Relaxed point defects in Mg2SnSiN4 (I-42m)

Each is one defect in a periodic cell, named by the atoms that it adds and removes. Nearby atoms may have rearranged, and its site needn't be the most stable one. Unless it was free, the lattice is the bulk crystal's, which may come from another functional.

One interstitial N atom (Mg18N37Si9Sn9, charge +3), loosely relaxed in r2SCAN:
73
Lattice="0 0 -9.4824 -6.767 -6.767 -4.7412 -6.767 6.767 -4.7412" pbc="T T T"
N -12.264 -1.252 -17.893
Mg -11.264 -0.039 -16.557
N -9.982 -1.012 -15.316
Si -8.979 -0.006 -14.275
Si -9.004 -4.499 -14.238
N -8.019 -5.495 -13.152
N -9.988 -3.517 -13.159
N -8.02 -0.979 -13.16
N -9.974 0.997 -13.242
N -5.472 0.981 -13.159
N -8.023 3.537 -13.172
N -5.518 -3.436 -13.035
Mg -11.155 -0.124 -12.049
Mg -8.985 2.213 -11.956
Mg -9.013 -2.24 -11.869
Mg -6.772 0.034 -11.871
Mg -4.497 2.265 -11.876
Mg -6.748 4.478 -11.866
Mg -6.806 -4.496 -11.815
Mg -4.493 -2.182 -11.802
N -11.695 1.834 -11.246
N -5.742 -5.742 -10.589
N -7.779 -3.215 -10.574
N -3.245 -3.243 -10.588
N -10.302 -1.205 -10.568
N -5.782 -1.199 -10.577
N -7.805 1.316 -10.569
N -3.236 1.292 -10.564
N -5.772 3.243 -10.582
Si -6.705 -6.705 -9.521
Sn -9.053 -4.479 -9.526
Sn -4.494 -4.49 -9.523
Si -2.281 -2.281 -9.508
Si -11.267 -2.236 -9.498
Si -6.771 -2.213 -9.534
Sn -8.994 0.001 -9.487
Sn -4.514 0.038 -9.492
Si -6.757 2.261 -9.519
Sn -4.48 4.48 -9.528
Sn -0.171 -0.169 -9.371
N -5.77 -3.205 -8.495
N -5.785 5.766 -8.456
N -10.284 -3.218 -8.418
N -7.747 -1.252 -8.422
N -3.229 -1.255 -8.43
N -5.788 1.297 -8.419
N -7.758 3.267 -8.428
N -10.208 1.251 -8.296
Mg -6.89 -4.387 -7.305
Mg -4.554 -2.216 -7.214
Mg -9.005 -2.246 -7.129
Mg -6.733 -0.005 -7.133
Mg -2.288 0.021 -7.125
Mg -8.951 2.274 -7.061
Mg -4.503 2.27 -7.135
Mg -6.701 4.518 -7.096
N -4.018 -4.015 -6.053
N -0.92 -0.92 -5.902
N -7.973 -3.534 -5.826
N -5.452 -1.035 -5.828
N -7.967 0.983 -5.838
N -3.524 0.997 -5.84
N -5.476 3.533 -5.823
N -5.525 -5.524 -5.478
Si -4.507 0.014 -4.777
Sn -6.729 2.253 -4.753
Sn -6.767 -2.224 -4.747
Sn -1.99 -1.987 -4.564
Si -4.518 -4.513 -4.342
N -3.501 -0.987 -3.687
N -1 0.983 -3.715
Mg -2.249 0.068 -2.355
N -1.303 -1.302 -1.143

One interstitial N atom (Mg18N37Si9Sn9, charge -1), relaxed in r2SCAN:
73
Lattice="0 0 -9.4824 -6.767 -6.767 -4.7412 -6.767 6.767 -4.7412" pbc="T T T"
Mg -11.28 0.004 -16.565
N -9.995 -0.994 -15.305
Sn -11.282 -2.221 -14.218
Si -8.887 -0.135 -14.229
Sn -6.8 2.262 -14.218
N -10.023 -3.49 -13.155
N -7.868 -1.155 -13.234
N -12.552 -0.962 -13.156
N -5.532 1.001 -13.156
N -8.059 3.533 -13.156
N -5.495 -3.527 -13.09
N -5.522 5.487 -13.089
N -9.593 0.574 -12.848
N -10.644 1.628 -12.822
Mg -6.859 -4.464 -11.876
Mg -9.057 -2.166 -11.891
Mg -4.558 -2.164 -11.875
Mg -6.857 0.034 -11.891
Mg -11.313 0.034 -11.805
Mg -9.053 2.293 -11.804
Mg -4.548 2.253 -11.84
Mg -6.803 4.502 -11.826
N -5.865 -5.762 -10.634
N -7.816 -3.186 -10.566
N -3.258 -3.157 -10.635
N -5.835 -1.206 -10.565
N -10.335 -1.269 -10.51
N -7.753 1.314 -10.511
N -3.281 1.276 -10.549
N -5.786 3.264 -10.532
Sn -4.705 -4.316 -9.647
Sn -9.032 -4.481 -9.472
Si -6.854 -2.168 -9.485
Si -2.272 -2.237 -9.494
Sn -9.066 0.045 -9.496
Sn -4.541 0.009 -9.472
Si -2.277 2.265 -9.49
Sn -0.021 0.007 -9.407
Si -11.273 2.252 -9.408
Si -6.766 2.279 -9.44
N -7.76 -5.758 -8.414
N -5.892 -3.132 -8.425
N -3.265 -1.264 -8.413
N -7.828 -1.194 -8.407
N -10.286 1.263 -8.354
N -5.766 1.288 -8.375
N -1.332 1.274 -8.385
N -7.742 3.268 -8.348
Mg -6.683 -4.549 -7.139
Mg -9.019 -2.269 -7.118
Mg -4.473 -2.343 -7.139
Mg -6.754 -0.004 -7.118
Mg -2.296 -0.006 -7.09
Mg -9.026 2.258 -7.083
Mg -4.507 2.292 -7.098
Mg -6.756 4.548 -7.085
N -8.02 -3.578 -5.86
N -5.445 -1.002 -5.86
N -1.023 -0.995 -5.797
N -8.027 0.974 -5.822
N -3.529 1.025 -5.808
N -5.518 3.532 -5.793
N -5.531 -5.505 -5.701
N -3.516 -3.488 -5.696
Sn -6.671 -2.351 -4.824
Si -0.018 0.017 -4.751
Sn -2.262 -2.233 -4.664
Si -4.521 0.022 -4.749
Si -4.535 4.511 -4.699
N -3.529 -0.923 -3.643
N -3.543 3.512 -3.634
Mg -2.251 0.042 -2.348
N -1.26 -1.231 -1.058

One interstitial N atom (Mg18N37Si9Sn9, charge -3), loosely relaxed in r2SCAN:
73
Lattice="0 0 -9.4824 -6.767 -6.767 -4.7412 -6.767 6.767 -4.7412" pbc="T T T"
Mg -11.262 -0.027 -16.56
N -9.938 -1.103 -15.421
Si -8.881 -0.142 -14.366
Sn -11.261 -2.211 -14.258
N -7.906 -1.114 -13.261
N -9.768 0.742 -13.305
N -12.519 -0.957 -13.153
N -5.528 1.02 -13.174
N -8.064 3.496 -13.152
N -5.507 5.401 -13.056
N -5.505 -3.517 -13.047
N -11.273 2.256 -12.08
Mg -9.093 -2.159 -11.943
Mg -6.862 0.069 -11.942
Mg -11.263 0.222 -11.881
Mg -9.243 2.241 -11.881
Mg -4.511 2.258 -11.869
Mg -6.794 -4.495 -11.818
Mg -4.527 -2.23 -11.815
Mg -6.824 4.44 -11.808
N -7.868 -3.17 -10.677
N -5.849 -1.154 -10.674
N -5.77 -5.77 -10.559
N -3.25 -3.251 -10.555
N -10.367 -1.219 -10.58
N -7.801 1.345 -10.581
N -3.257 1.276 -10.547
N -5.766 3.24 -10.545
Si -6.907 -2.116 -9.619
Si -6.746 -6.746 -9.488
Sn -8.979 -4.493 -9.517
Si -2.278 -2.277 -9.486
Sn -4.527 -0.04 -9.517
Sn -9.122 0.102 -9.523
Si -6.763 2.258 -9.471
Si -2.26 2.256 -9.472
Sn -4.511 -4.512 -9.334
Sn -0.053 -0.051 -9.312
N -6.027 -3.003 -8.552
N -7.882 -1.137 -8.523
N -7.726 -5.75 -8.413
N -3.274 -1.296 -8.412
N -5.748 1.241 -8.435
N -3.274 3.273 -8.434
N -10.285 1.262 -8.309
N -1.369 1.262 -8.314
N -7.657 3.25 -8.314
Mg -8.925 -2.327 -7.204
Mg -6.695 -0.095 -7.202
Mg -6.546 -4.497 -7.138
Mg -4.525 -2.476 -7.137
Mg -2.329 -0.057 -7.067
Mg -8.998 2.239 -7.077
Mg -4.511 2.255 -7.127
Mg -6.695 4.568 -7.068
N -7.92 0.919 -5.937
N -7.987 -3.598 -5.838
N -5.423 -1.032 -5.837
N -0.996 -0.995 -5.783
N -3.528 1.002 -5.804
N -5.493 3.511 -5.806
N -5.593 -5.586 -5.516
N -3.434 -3.428 -5.506
Sn -6.668 -2.353 -4.777
Sn -6.81 2.241 -4.775
Si -4.511 0.006 -4.729
Si -4.512 4.508 -4.731
Si -4.511 -4.509 -4.627
Sn -2.203 -2.2 -4.566
N -3.495 3.495 -3.694
N -3.519 -0.887 -3.571
Mg -2.2 0.074 -2.327
N -1.26 -1.259 -1.043

One interstitial N atom (Mg18N37Si9Sn9, charge +2, atomic moments summing to 0.7 μB), loosely relaxed in r2SCAN:
73
Lattice="0 0 -9.4824 -6.767 -6.767 -4.7412 -6.767 6.767 -4.7412" pbc="T T T"
Mg -11.074 -0.125 -16.777
N -12.02 1.453 -15.565
N -10.041 -0.981 -15.281
N -9.908 3.613 -15.331
Sn -6.751 -6.74 -14.211
Si -9.009 -0.006 -14.223
Sn -6.767 2.241 -14.218
Si -8.942 4.586 -14.232
Sn -10.948 2.532 -13.986
N -5.495 -3.503 -13.201
N -8.038 -1 -13.151
N -8.033 3.526 -13.151
N -9.986 0.98 -13.103
N -5.499 0.987 -13.144
N -5.525 5.496 -13.135
Mg -6.897 -4.34 -12.025
Mg -4.519 -2.268 -11.856
Mg -9.047 -2.245 -11.851
Mg -6.747 -0.023 -11.863
Mg -11.292 -0.008 -11.843
Mg -8.943 2.246 -11.802
Mg -4.528 2.253 -11.849
Mg -6.782 4.49 -11.835
N -6.271 -5.92 -10.6
N -10.299 -1.27 -10.553
N -5.769 -1.292 -10.556
N -7.714 1.245 -10.554
N -3.269 1.265 -10.555
N -10.314 3.211 -10.607
N -7.762 -3.267 -10.545
N -5.785 3.243 -10.548
N -7.862 5.665 -10.494
Si -6.763 -2.261 -9.492
Sn -8.983 -0.02 -9.525
Sn -4.521 -0.006 -9.477
Si -11.291 2.237 -9.522
Si -6.756 2.243 -9.466
Si -2.276 2.249 -9.493
Sn -4.513 4.477 -9.487
Sn -9.112 4.401 -9.433
N -10.25 1.274 -8.463
N -5.763 -3.265 -8.401
N -7.749 -1.288 -8.406
N -3.234 -1.27 -8.411
N -1.294 1.25 -8.415
N -5.77 1.26 -8.399
N -7.756 3.223 -8.39
N -3.247 3.244 -8.401
N -5.791 5.76 -8.406
Mg -6.772 -4.528 -7.106
Mg -9.009 -2.278 -7.105
Mg -4.511 -2.198 -7.075
Mg -6.774 0.009 -7.119
Mg -2.267 -0.012 -7.093
Mg -9.014 2.239 -7.112
Mg -4.513 2.244 -7.108
Mg -6.768 4.471 -7.08
N -5.513 -5.514 -5.832
N -8.037 -3.531 -5.82
N -5.509 -0.966 -5.822
N -8.046 0.986 -5.813
N -3.523 0.984 -5.809
N -5.501 3.507 -5.804
N -7.977 5.556 -5.823
Sn -6.774 -2.233 -4.785
Sn -2.304 2.27 -4.75
Si -4.515 -0.003 -4.732
Si -4.524 4.503 -4.739
Si -0.246 -0.228 -4.558
N -3.534 -1.006 -3.659
N -1.035 0.985 -3.654
N -3.533 3.533 -3.65
Mg -2.308 -0.012 -2.334

One interstitial N atom (Mg18N37Si9Sn9, charge -2, atomic moments summing to 0.8 μB), relaxed in r2SCAN:
73
Lattice="0 0 -9.4824 -6.767 -6.767 -4.7412 -6.767 6.767 -4.7412" pbc="T T T"
Mg -11.271 -0.011 -16.544
N -9.971 -1.011 -15.299
Sn -11.278 -2.224 -14.232
Si -8.828 -0.193 -14.214
Sn -6.795 2.257 -14.232
N -7.759 -1.26 -13.328
N -10.014 -3.481 -13.173
N -12.528 -0.939 -13.166
N -5.537 0.993 -13.173
N -8.081 3.505 -13.165
N -5.481 -3.542 -13.058
N -5.533 5.455 -13.053
N -9.382 0.354 -12.708
N -11.04 2.025 -12.545
Mg -9.079 -2.071 -11.952
Mg -6.945 0.055 -11.951
Mg -6.882 -4.442 -11.877
Mg -4.579 -2.143 -11.875
Mg -11.242 0.122 -11.86
Mg -9.142 2.217 -11.859
Mg -4.553 2.235 -11.842
Mg -6.832 4.461 -11.815
N -5.86 -5.749 -10.635
N -3.272 -3.164 -10.633
N -7.873 -3.14 -10.619
N -5.877 -1.15 -10.616
N -10.374 -1.257 -10.504
N -3.289 1.268 -10.544
N -7.762 1.353 -10.505
N -5.782 3.258 -10.526
N -12.289 1.232 -10.362
N -10.252 3.267 -10.355
Sn -4.754 -4.27 -9.629
Si -6.781 -6.748 -9.504
Sn -9.018 -4.462 -9.48
Si -2.275 -2.243 -9.503
Si -6.929 -2.093 -9.549
Sn -4.559 -0.004 -9.478
Sn -9.104 0.084 -9.524
Si -2.266 2.257 -9.501
Sn -0.019 -0.006 -9.371
Si -11.255 2.233 -9.353
Si -6.764 2.281 -9.426
N -6.009 -3.018 -8.49
N -7.742 -5.749 -8.429
N -3.274 -1.282 -8.428
N -7.884 -1.136 -8.441
N -5.758 1.285 -8.367
N -1.349 1.262 -8.37
N -10.274 1.251 -8.305
N -7.711 3.276 -8.311
Mg -6.535 -4.576 -7.194
Mg -4.446 -2.493 -7.195
Mg -8.987 -2.284 -7.13
Mg -6.738 -0.035 -7.129
Mg -2.322 -0.029 -7.084
Mg -9.012 2.246 -7.06
Mg -4.488 2.299 -7.102
Mg -6.716 4.577 -7.075
N -7.988 -3.644 -5.905
N -5.377 -1.034 -5.906
N -1.024 -1.006 -5.793
N -8.009 0.951 -5.814
N -3.52 1.033 -5.804
N -5.511 3.529 -5.786
Sn -6.589 -2.433 -4.903
Si -4.511 0.011 -4.76
Si -4.536 4.511 -4.685
Sn -2.249 -2.236 -4.627
N -3.518 -0.907 -3.628
N -3.539 3.505 -3.627
Mg -2.228 0.068 -2.344
N -1.251 -1.232 -1.054

One interstitial Si atom (Mg18N36Si10Sn9, charge +4), loosely relaxed in r2SCAN:
73
Lattice="0 0 -9.4824 -6.767 -6.767 -4.7412 -6.767 6.767 -4.7412" pbc="T T T"
N -12.254 -1.225 -17.946
Mg -11.288 -0.024 -16.616
N -10.057 -0.938 -15.232
Sn -6.788 -2.233 -14.228
Si -8.973 -0.048 -14.235
N -7.993 -5.486 -13.206
N -7.989 3.557 -13.178
N -5.514 -3.508 -13.139
N -8.061 -0.961 -13.091
N -5.49 0.983 -13.13
N -10.264 1.244 -12.901
Mg -6.792 -4.522 -11.875
Mg -4.502 -2.23 -11.875
Mg -11.3 -0.286 -11.854
Mg -8.735 2.277 -11.855
Mg -4.511 2.256 -11.851
Mg -6.723 4.543 -11.88
Mg -8.99 -2.304 -11.826
Mg -6.72 -0.032 -11.826
N -5.805 -5.806 -10.614
N -3.215 -3.215 -10.614
N -3.231 1.276 -10.581
N -5.79 3.237 -10.58
N -7.705 -3.291 -10.489
N -10.228 -1.307 -10.534
N -5.733 -1.315 -10.49
N -7.715 1.207 -10.534
Sn -4.511 -4.511 -9.759
Si -6.811 -2.211 -9.488
Si -2.242 -2.243 -9.492
Sn -0.057 -0.055 -9.498
Sn -9.001 -0.022 -9.488
Sn -4.494 0.053 -9.478
Si -6.753 2.244 -9.49
Si -2.27 2.269 -9.489
Sn -4.529 4.461 -9.477
N -7.799 3.233 -8.466
N -7.729 -1.293 -8.35
N -3.21 -1.221 -8.437
N -10.277 1.254 -8.4
N -5.784 1.279 -8.389
N -3.239 3.234 -8.389
N -5.812 5.734 -8.437
N -5.53 -3.491 -8.165
Mg -7.057 -4.533 -7.113
Si -4.514 -4.507 -7.121
Mg -9.071 -2.224 -7.086
Mg -4.491 -1.963 -7.114
Mg -6.798 0.049 -7.086
Mg -2.224 0.045 -7.14
Mg -8.998 2.266 -7.135
Mg -4.511 2.256 -7.11
Mg -6.797 4.468 -7.14
N -5.431 -5.426 -5.929
N -3.595 -3.591 -5.928
N -0.978 -0.977 -5.871
N -8.074 -3.46 -5.792
N -5.562 -0.947 -5.792
N -8.082 1.036 -5.751
N -3.531 0.977 -5.839
N -5.491 3.536 -5.84
Sn -2.2 -2.198 -4.76
Si -0.012 -0.013 -4.751
Si -4.524 0.015 -4.748
Sn -2.307 2.239 -4.736
Sn -6.715 2.274 -4.736
Si -4.499 4.498 -4.748
Si -4.512 -4.51 -4.622
N -3.536 -1.03 -3.724
N -1.034 0.955 -3.695
N -3.534 3.529 -3.648
Mg -2.3 -0.032 -2.399
N -1.276 -1.277 -1.13

One interstitial Si atom (Mg18N36Si10Sn9, charge +3, atomic moments summing to 0.7 μB), loosely relaxed in r2SCAN:
73
Lattice="0 0 -9.4824 -6.767 -6.767 -4.7412 -6.767 6.767 -4.7412" pbc="T T T"
N -12.251 -1.237 -17.934
Mg -11.291 -0.021 -16.617
N -9.966 3.566 -15.362
N -10.057 -0.935 -15.236
Sn -6.792 -2.229 -14.222
Si -8.988 -0.034 -14.231
Sn -6.817 6.715 -14.249
N -8.003 -5.486 -13.196
N -7.991 3.556 -13.174
N -5.511 -3.512 -13.142
N -8.074 -0.95 -13.087
N -5.493 0.986 -13.13
N -10.261 1.24 -12.915
Mg -6.791 -4.525 -11.876
Mg -4.497 -2.231 -11.877
Mg -4.511 2.255 -11.851
Mg -6.726 4.542 -11.873
Mg -8.991 -2.305 -11.824
Mg -11.302 -0.286 -11.846
Mg -6.72 -0.03 -11.825
Mg -8.74 2.283 -11.845
N -5.816 -5.816 -10.619
N -3.228 1.281 -10.58
N -5.791 3.23 -10.58
N -7.732 5.8 -10.611
N -7.704 -3.292 -10.494
N -10.228 -1.311 -10.53
N -5.735 -1.32 -10.495
N -7.712 1.209 -10.531
Sn -4.511 -4.505 -9.786
Si -6.799 -2.226 -9.486
Si -2.24 -2.24 -9.491
Sn -8.997 -0.024 -9.482
Sn -4.49 0.047 -9.484
Si -6.752 2.246 -9.483
Si -2.271 2.268 -9.483
Sn -4.533 4.465 -9.482
Si -6.777 6.756 -9.491
N -7.783 3.232 -8.452
N -3.21 -1.224 -8.432
N -10.282 1.258 -8.404
N -5.781 1.274 -8.39
N -3.241 3.237 -8.388
N -5.81 5.736 -8.432
N -7.717 -1.305 -8.346
N -5.537 -3.486 -8.178
Mg -7.057 -4.532 -7.106
Si -4.519 -4.511 -7.145
Mg -9.072 -2.223 -7.085
Mg -4.488 -1.967 -7.104
Mg -6.798 0.049 -7.085
Mg -2.223 0.04 -7.132
Mg -8.999 2.271 -7.138
Mg -4.512 2.255 -7.11
Mg -6.796 4.473 -7.132
N -5.429 -5.422 -5.944
N -3.609 -3.602 -5.946
N -8.08 -3.459 -5.788
N -5.562 -0.943 -5.789
N -8.086 1.035 -5.755
N -3.537 0.973 -5.84
N -5.485 3.539 -5.839
Sn -2.201 -2.201 -4.774
Si -4.523 0.014 -4.741
Sn -2.303 2.233 -4.741
Sn -6.719 2.278 -4.742
Si -4.499 4.497 -4.741
Si -4.514 -4.51 -4.638
N -3.535 -1.018 -3.711
N -1.029 0.956 -3.69
N -3.53 3.525 -3.646
Mg -2.295 -0.031 -2.392
N -1.283 -1.281 -1.125

One interstitial Sn atom (Mg18N36Si9Sn10, charge +4), loosely relaxed in r2SCAN:
73
Lattice="0 0 -9.4824 -6.767 -6.767 -4.7412 -6.767 6.767 -4.7412" pbc="T T T"
Mg -11.304 -0.112 -16.66
N -12.666 0.865 -15.458
N -10.012 -0.952 -15.291
Sn -11.4 2.124 -14.585
Si -9.051 0.04 -14.26
Si -9.001 -4.488 -14.221
Sn -11.269 -2.253 -14.212
Sn -6.791 -2.214 -14.177
Sn -6.789 6.743 -14.204
N -9.966 -3.48 -13.15
N -12.531 -0.972 -13.168
N -10.142 1.145 -13.163
N -5.566 5.425 -13.164
N -5.536 -3.532 -13.114
N -8.074 -0.811 -13.065
N -5.501 1.055 -13.104
N -8.154 3.481 -13.118
Mg -8.381 1.54 -12.183
Mg -6.872 -4.542 -11.923
Mg -4.487 -2.272 -11.894
Mg -4.483 2.332 -11.862
Mg -9.021 -2.213 -11.831
Mg -6.557 -0.134 -11.802
Mg -11.313 0 -11.826
Mg -6.799 4.482 -11.81
N -7.722 -3.252 -10.556
N -3.266 -3.262 -10.607
N -3.201 1.308 -10.603
N -5.656 -1.329 -10.508
N -10.255 -1.232 -10.53
N -7.609 1.123 -10.467
N -12.288 1.244 -10.524
N -5.759 3.238 -10.54
N -10.275 3.211 -10.399
Si -2.249 -2.247 -9.613
Sn -4.469 0.106 -9.575
Sn -9.021 -4.506 -9.471
Si -6.73 -2.289 -9.535
Si -11.255 -2.238 -9.479
Si -6.716 2.246 -9.454
Si -6.811 6.72 -9.493
Sn -8.98 -0.029 -9.432
Si -11.337 2.188 -9.413
Sn -9.004 4.523 -9.407
N -7.736 -5.764 -8.428
N -5.624 -3.374 -8.427
N -10.242 -3.197 -8.408
N -3.299 -1.372 -8.387
N -10.296 1.224 -8.366
N -1.339 1.2 -8.424
N -5.708 1.254 -8.361
N -7.733 3.213 -8.392
N -7.566 -1.31 -8.324
Sn -3.502 -3.456 -7.618
Mg -5.282 -1.572 -7.49
Mg -6.765 -4.549 -7.085
Mg -8.975 -2.254 -7.087
Mg -2.285 -0.033 -7.072
Mg -9.04 2.283 -7.149
Mg -4.436 2.28 -7.118
Mg -6.739 4.519 -7.146
Mg -6.914 0.225 -7.05
N -5.463 3.558 -5.854
N -7.995 -3.49 -5.79
N -1.04 -1.04 -5.803
N -3.526 1.006 -5.801
N -8.101 1.119 -5.756
N -5.636 -0.848 -5.736
Sn -6.669 2.296 -4.81
Si -4.517 0.046 -4.719
N -3.549 -0.973 -3.658
Mg -2.244 0.024 -2.41
N -1.267 -1.269 -1.115

One interstitial Sn atom (Mg18N36Si9Sn10, charge +2), loosely relaxed in r2SCAN:
73
Lattice="0 0 -9.4824 -6.767 -6.767 -4.7412 -6.767 6.767 -4.7412" pbc="T T T"
Mg -11.311 -0.078 -16.592
N -10.005 -1.068 -15.371
N -10.017 3.512 -15.326
Si -9.055 -0.079 -14.329
Sn -6.766 -6.759 -14.209
Si -9.001 -4.475 -14.226
Sn -6.751 -2.247 -14.2
N -10.094 0.845 -13.261
N -9.996 -3.486 -13.169
N -8.04 3.47 -13.171
N -5.539 5.461 -13.16
N -5.574 -3.527 -13.053
N -8.015 -0.893 -13.133
N -5.531 1.042 -13.149
Mg -8.369 1.457 -12.383
Sn -10.136 3.279 -12.02
Mg -4.496 -2.28 -11.851
Mg -9.064 -2.193 -11.882
Mg -4.508 2.315 -11.886
Mg -6.854 -4.531 -11.85
Mg -6.567 -0.146 -11.826
Mg -11.306 0.003 -11.843
Mg -6.789 4.482 -11.839
N -5.821 -5.811 -10.615
N -7.834 -3.219 -10.628
N -7.674 1.188 -10.553
N -3.216 1.339 -10.606
N -5.776 3.24 -10.562
N -5.705 -1.319 -10.514
N -10.279 -1.214 -10.545
Sn -4.573 -4.544 -9.572
Si -6.85 -2.271 -9.565
Si -2.256 -2.255 -9.563
Sn -4.467 0.09 -9.578
Si -11.247 -2.226 -9.486
Sn -9.025 0.029 -9.465
Si -6.74 2.248 -9.486
Sn -4.522 4.51 -9.492
N -5.945 -3.321 -8.511
N -10.265 -3.227 -8.43
N -3.275 -1.276 -8.427
N -7.697 -1.236 -8.401
N -1.309 1.238 -8.418
N -5.729 1.254 -8.408
N -5.788 5.783 -8.424
N -10.307 1.2 -8.314
N -7.686 3.206 -8.346
Mg -5.185 -1.709 -7.563
Mg -6.773 -4.533 -7.097
Mg -8.973 -2.292 -7.147
Mg -2.281 -0.019 -7.094
Mg -6.887 0.163 -7.105
Mg -9.047 2.265 -7.117
Mg -4.45 2.264 -7.148
Mg -6.72 4.527 -7.113
N -5.426 3.562 -5.876
N -5.465 -5.458 -5.772
N -7.992 -3.499 -5.801
N -1.012 -1.01 -5.81
N -5.58 -0.906 -5.805
N -8.078 1.047 -5.791
N -3.531 0.996 -5.818
N -3.449 -3.448 -5.323
Sn -6.665 2.301 -4.871
Si -0.009 -0.002 -4.757
Sn -2.257 2.257 -4.754
Si -4.524 0.032 -4.742
Si -4.553 -4.542 -4.561
Sn -2.154 -2.143 -4.524
N -0.994 0.983 -3.68
N -3.569 -0.912 -3.599
Mg -2.248 0.052 -2.365
N -1.259 -1.26 -1.097

One interstitial Sn atom (Mg18N36Si9Sn10, charge +3, atomic moments summing to 0.7 μB), loosely relaxed in r2SCAN:
73
Lattice="0 0 -9.4824 -6.767 -6.767 -4.7412 -6.767 6.767 -4.7412" pbc="T T T"
Mg -11.334 0.023 -16.615
N -10.07 -1.011 -15.365
N -10.009 3.487 -15.274
Si -9.085 -0.083 -14.352
Si -9.053 -4.479 -14.235
N -10.011 -3.457 -13.179
N -12.55 -0.936 -13.18
N -10.012 0.951 -13.159
N -5.669 1.06 -13.178
N -7.949 3.443 -13.219
N -5.536 5.521 -13.184
N -5.605 -3.499 -13.058
N -8.031 -0.922 -13.147
Mg -7.767 1.16 -12.85
Mg -4.569 2.288 -11.869
Mg -6.771 4.555 -11.864
Mg -6.862 -4.502 -11.817
Mg -4.481 -2.32 -11.807
Mg -9.058 -2.221 -11.847
Mg -6.495 -0.346 -11.787
Mg -11.333 -0.006 -11.831
Sn -9.408 2.596 -11.776
N -7.837 1.33 -10.707
N -5.8 -5.743 -10.561
N -10.268 -1.187 -10.561
N -3.299 1.304 -10.552
N -5.812 3.29 -10.58
N -7.801 -3.21 -10.538
N -5.674 -1.364 -10.416
Si -6.79 -6.724 -9.49
Sn -4.579 -4.468 -9.477
Si -2.276 -2.26 -9.501
Si -11.246 -2.169 -9.504
Sn -9.049 0.033 -9.474
Sn -0.051 0.024 -9.475
Si -6.79 2.325 -9.521
Sn -4.554 4.526 -9.486
Si -6.807 -2.273 -9.429
Sn -4.479 0.014 -9.435
N -5.843 1.291 -8.451
N -3.227 -1.303 -8.361
N -7.79 -1.222 -8.411
N -10.307 1.296 -8.391
N -1.327 1.28 -8.408
N -7.804 3.272 -8.429
N -5.847 -3.264 -8.346
Mg -9.055 -2.275 -7.156
Mg -4.469 2.274 -7.215
Mg -6.796 4.604 -7.19
Mg -6.814 -4.531 -7.092
Mg -4.645 -2.155 -7.112
Mg -6.815 0.026 -7.128
Mg -2.291 0.021 -7.091
Mg -9.045 2.264 -7.109
N -5.373 3.689 -6.013
N -5.517 -5.464 -5.783
N -8.064 -3.502 -5.832
N -1.025 -0.957 -5.814
N -5.584 -0.939 -5.803
N -8.04 1.025 -5.782
N -3.605 1.019 -5.814
N -3.725 -3.287 -5.557
Sn -6.588 2.434 -5.069
Sn -6.798 -2.27 -4.765
Si -4.602 0.046 -4.74
Sn -2.299 2.269 -4.741
Si -4.632 -4.503 -4.612
Sn -2.281 -2.079 -4.61
N -1.042 0.99 -3.666
N -3.58 3.534 -3.697
N -3.65 -0.891 -3.58
Mg -2.306 0.056 -2.332
N -1.292 -1.272 -1.082

N in place of one Mg atom (Mg17N37Si9Sn9, charge +1, atomic moments summing to 1.5 μB), loosely relaxed in r2SCAN:
72
Lattice="0 0 -9.4824 -6.767 -6.767 -4.7412 -6.767 6.767 -4.7412" pbc="T T T"
Mg -11.312 0.009 -16.593
N -10.015 -0.977 -15.296
N -12.501 0.895 -15.225
Si -9 -4.405 -14.276
Sn -11.27 -2.257 -14.23
Si -9.048 0.036 -14.219
Sn -6.762 2.256 -14.198
N -7.741 -5.318 -13.179
N -5.783 -3.718 -13.185
N -10.038 1.018 -13.15
N -9.971 -3.517 -13.145
N -8.055 -0.948 -13.128
N -5.483 0.991 -13.128
N -8.047 3.52 -13.132
N -5.481 5.461 -13.131
N -6.729 -4.558 -12.525
Mg -11.253 -0.044 -11.892
Mg -8.978 -2.268 -11.836
Mg -4.623 -2.33 -11.821
Mg -6.766 0.023 -11.832
Mg -4.47 2.249 -11.841
Mg -9.056 2.26 -11.843
Mg -6.765 4.484 -11.835
N -10.286 -1.273 -10.555
N -12.276 1.205 -10.614
N -7.775 1.285 -10.552
N -5.753 3.226 -10.552
N -7.779 -3.165 -10.494
N -3.281 -3.236 -10.549
N -5.771 -1.232 -10.532
N -3.157 1.257 -10.508
N -7.761 5.742 -10.537
Sn -8.961 -4.501 -9.497
Sn -4.565 -4.498 -9.485
Si -2.266 -2.263 -9.468
Si -6.766 -2.222 -9.451
Sn -9.018 -0.007 -9.485
Sn -4.495 0.02 -9.46
Si -11.291 2.147 -9.541
Si -6.764 2.255 -9.477
Sn -9.04 4.492 -9.459
Si -6.783 6.726 -9.447
N -5.768 -3.211 -8.382
N -7.744 -1.212 -8.375
N -3.181 -1.197 -8.382
N -10.32 1.262 -8.409
N -5.753 1.291 -8.397
N -7.775 3.225 -8.401
N -5.78 5.73 -8.388
Mg -9.041 -2.211 -7.15
Mg -6.767 -4.511 -7.131
Mg -4.495 -2.214 -7.11
Mg -6.763 0.055 -7.107
Mg -2.147 0.071 -7.082
Mg -9.046 2.254 -7.097
Mg -4.481 2.257 -7.093
Mg -6.763 4.458 -7.114
N -8.022 -3.461 -5.87
N -3.6 -3.515 -5.773
N -5.497 -0.963 -5.814
N -8.036 1.01 -5.804
N -3.481 0.982 -5.803
N -5.494 3.507 -5.806
N -8.035 5.47 -5.823
Sn -6.848 -2.147 -4.806
Sn -6.683 6.652 -4.815
Si -4.497 0.007 -4.724
Si -4.481 4.477 -4.736
N -3.499 3.498 -3.662
N -3.586 -1.061 -3.638
N -1.001 0.96 -3.644
Mg -2.272 -0.041 -2.372
